Crystal record: SnZnPF (P4/mmm)

SnZnPF was derived from SnCuPF (P4/mmm; itself a randomly generated crystal) by replacing Cu by Zn.

Structure relaxed by PBE in our DFT code. Relaxed separately: LDA+U (VASP; U = 3.32 eV on Co d, U = 6.2 eV on Ni d, U = 7 eV on Cu d, U = 5 eV on Zn d), the machine-learned potential CHGNet 0.3.0 and r2SCAN (our DFT code).

Computing times, on virtual CPUs of a shared Intel Xeon (Granite Rapids) server
Method | k-points | One run
PBE (our DFT code) | 10×10×8 | 25 s on 1 CPU
LDA+U (VASP) | 10×10×8 | not given
r2SCAN (our DFT code) | 10×10×8 | 46 s on 1 CPU
CHGNet 0.3.0 | n/a | under 1 s on 1 CPU
One run is the wall time to compute the 4-atom cell from scratch, at fixed geometry with those k-points, plus any analysis of its bands, orbitals and charges, which differs between methods.

A machine-learned potential finds that this structure, once disturbed, distorts and gains at least 110 meV per atom. The formation energy's elemental references include orthorhombic P. The density of states is a broadened average over interpolated bands, and can be 20% or more from the value at the Fermi level itself.

The crystal is tetragonal (P4/mmm). Its primitive cell in JSON:
{"lattice_angstrom": [[4.0558, 0.0, 0.0], [0.0, 4.0558, 0.0], [0.0, 0.0, 4.7612]], "species": ["F", "P", "Zn", "Sn"], "fractional": [[0.0, 0.0, 0.5], [0.5, 0.5, 0.0], [0.5, 0.5, 0.5], [0.0, 0.0, 0.0]]}

Property | PBE | LDA+U | CHGNet 0.3.0 | r2SCAN
Formation energy (eV/atom) | −0.675 | n/a | n/a | −0.697
Volume per atom (Å³) | 19.58 | 17.62 | 19.13 | 18.83
Bulk modulus (GPa) | 47 | n/a | 74 | 53
Density of states at E_F (states/eV per atom) | 0.38 | 0.37 | n/a | 0.36
Shear modulus (GPa) | 19 | n/a | 20 | 22
Debye temperature from elasticity (K) | 241 | n/a | 248 | 259
Highest phonon at Γ (cm⁻¹) | 349 | n/a | 303 | 373

It has no band gap in PBE.

At 0 K, PBE finds it unstable, with imaginary vibration at the zone centre (down to 56i cm⁻¹).